Relaxed structures: Fm-3m Pt(100) on Im-3m Cr(100)

9 cells of Pt(100) on 8 of Cr(100), with [01-1] along [011]; the film is strained by +0.0% and +0.0% in the plane and +0.1% along its normal. The learned potential PET-MAD placed the film on the substrate, for up to three pairs of terminations. DFT then relaxed up to 6 Å on each side of the interface, with the rest of the substrate held and the rest of the film rigid, and the same atoms of each slab alone.

The interface (Cr64Pt54), relaxed in r2SCAN+rVV10:
118
Lattice="5.9016 5.9016 0 -5.9016 5.9016 0 0 0 35.84" pbc="T T F"
Cr -1.475 1.475 6.827
Cr 1.475 1.475 6.827
Cr -4.426 4.426 6.827
Cr -1.475 4.426 6.827
Cr 1.475 4.426 6.827
Cr 4.426 4.426 6.827
Cr -1.475 7.377 6.827
Cr 1.475 7.377 6.827
Cr 0 0 8.303
Cr -2.951 2.951 8.303
Cr 0 2.951 8.303
Cr 2.951 2.951 8.303
Cr -2.951 5.902 8.303
Cr 0 5.902 8.303
Cr 2.951 5.902 8.303
Cr 0 8.852 8.303
Cr -1.475 1.475 9.778
Cr 1.475 1.475 9.778
Cr -4.426 4.426 9.778
Cr -1.475 4.426 9.778
Cr 1.475 4.426 9.778
Cr 4.426 4.426 9.778
Cr -1.475 7.377 9.778
Cr 1.475 7.377 9.778
Cr 0 0 11.253
Cr -2.951 2.951 11.253
Cr 0 2.951 11.253
Cr 2.951 2.951 11.253
Cr -2.951 5.902 11.253
Cr 0 5.902 11.253
Cr 2.951 5.902 11.253
Cr 0 8.852 11.253
Cr -1.478 4.425 12.733
Cr 1.477 4.425 12.732
Cr -4.427 7.374 12.719
Cr -1.476 7.377 12.718
Cr 1.475 7.377 12.718
Cr 4.427 7.374 12.719
Cr -1.472 10.327 12.73
Cr 1.471 10.327 12.73
Cr -2.952 2.953 14.193
Cr -0.001 2.958 14.188
Cr 2.951 2.953 14.193
Cr -2.952 5.894 14.196
Cr -0.001 5.888 14.184
Cr 2.951 5.893 14.195
Cr -0.001 8.85 14.224
Cr 0 11.799 14.227
Cr -1.477 1.487 15.646
Cr 1.476 1.487 15.647
Cr -1.473 7.356 15.642
Cr 1.472 7.356 15.642
Cr -1.488 4.421 15.704
Cr 1.486 4.421 15.703
Cr -1.471 10.323 15.726
Cr 1.47 10.323 15.727
Cr -0.001 2.989 17.078
Cr -0.001 5.85 17.062
Cr -2.924 5.957 17.111
Cr 2.923 5.953 17.108
Cr -2.959 8.797 17.093
Cr 2.958 8.794 17.094
Cr -0.002 0.17 17.334
Cr -0.002 8.654 17.31
Pt -1.732 4.377 18.835
Pt 1.725 4.377 18.834
Pt -3.929 6.279 19.316
Pt 3.919 6.282 19.316
Pt -1.994 8.316 19.285
Pt 1.983 8.319 19.285
Pt -0.007 10.26 19.283
Pt -0.004 2.229 19.369
Pt -0.005 6.486 19.388
Pt -1.97 2.416 21.233
Pt 1.96 2.415 21.233
Pt -3.887 4.342 21.224
Pt -0.005 4.349 21.157
Pt 3.874 4.342 21.222
Pt -1.971 6.282 21.238
Pt 1.961 6.284 21.238
Pt -0.006 0.358 21.343
Pt -0.006 8.348 21.334
Pt -0.006 2.382 23.202
Pt -1.949 4.345 23.202
Pt 1.937 4.345 23.202
Pt -3.919 6.309 23.211
Pt -0.006 6.312 23.2
Pt 3.907 6.309 23.211
Pt -1.994 8.282 23.21
Pt 1.982 8.282 23.21
Pt -0.007 10.247 23.257
Pt -0.006 0.41 25.162
Pt -1.973 2.377 25.162
Pt 1.961 2.377 25.162
Pt -3.94 4.345 25.162
Pt -0.006 4.345 25.162
Pt 3.928 4.345 25.162
Pt -1.973 6.312 25.162
Pt 1.961 6.312 25.162
Pt -0.006 8.279 25.162
Pt -0.006 2.377 27.124
Pt -1.973 4.344 27.124
Pt 1.962 4.344 27.124
Pt -3.94 6.311 27.124
Pt -0.006 6.311 27.124
Pt 3.929 6.311 27.124
Pt -1.973 8.278 27.124
Pt 1.962 8.278 27.124
Pt -0.006 10.245 27.124
Pt -0.006 0.41 29.037
Pt -1.973 2.377 29.037
Pt 1.961 2.377 29.037
Pt -3.941 4.344 29.037
Pt -0.006 4.344 29.037
Pt 3.928 4.344 29.037
Pt -1.973 6.311 29.037
Pt 1.961 6.311 29.037
Pt -0.006 8.279 29.037

The strained slab of Fm-3m Pt(100) alone (Pt54), relaxed in r2SCAN+rVV10:
54
Lattice="5.9016 5.9016 0 -5.9016 5.9016 0 0 0 23.04" pbc="T T F"
Pt -0.004 2.373 6.676
Pt -1.971 4.34 6.676
Pt 1.963 4.34 6.676
Pt -3.939 6.307 6.676
Pt -0.004 6.307 6.676
Pt 3.93 6.307 6.676
Pt -1.971 8.275 6.676
Pt 1.963 8.275 6.676
Pt -0.004 10.242 6.676
Pt -0.004 0.406 8.603
Pt -1.971 2.373 8.603
Pt 1.963 2.373 8.603
Pt -3.938 4.34 8.603
Pt -0.004 4.34 8.603
Pt 3.93 4.34 8.603
Pt -1.971 6.308 8.603
Pt 1.963 6.308 8.603
Pt -0.004 8.275 8.603
Pt -0.004 2.373 10.553
Pt -1.972 4.34 10.553
Pt 1.963 4.34 10.553
Pt -3.939 6.307 10.553
Pt -0.004 6.307 10.553
Pt 3.93 6.307 10.553
Pt -1.971 8.274 10.553
Pt 1.963 8.274 10.553
Pt -0.004 10.242 10.553
Pt -0.004 0.406 12.498
Pt -1.971 2.373 12.498
Pt 1.963 2.373 12.498
Pt -3.939 4.34 12.498
Pt -0.004 4.34 12.498
Pt 3.93 4.34 12.498
Pt -1.971 6.307 12.498
Pt 1.963 6.307 12.498
Pt -0.004 8.274 12.498
Pt -0.004 2.372 14.459
Pt -1.971 4.339 14.459
Pt 1.963 4.339 14.459
Pt -3.938 6.306 14.459
Pt -0.004 6.306 14.459
Pt 3.93 6.306 14.459
Pt -1.971 8.274 14.459
Pt 1.963 8.274 14.459
Pt -0.004 10.241 14.459
Pt -0.004 0.405 16.372
Pt -1.972 2.373 16.372
Pt 1.963 2.373 16.372
Pt -3.939 4.34 16.372
Pt -0.004 4.34 16.372
Pt 3.93 4.34 16.372
Pt -1.972 6.307 16.372
Pt 1.963 6.307 16.372
Pt -0.004 8.274 16.372
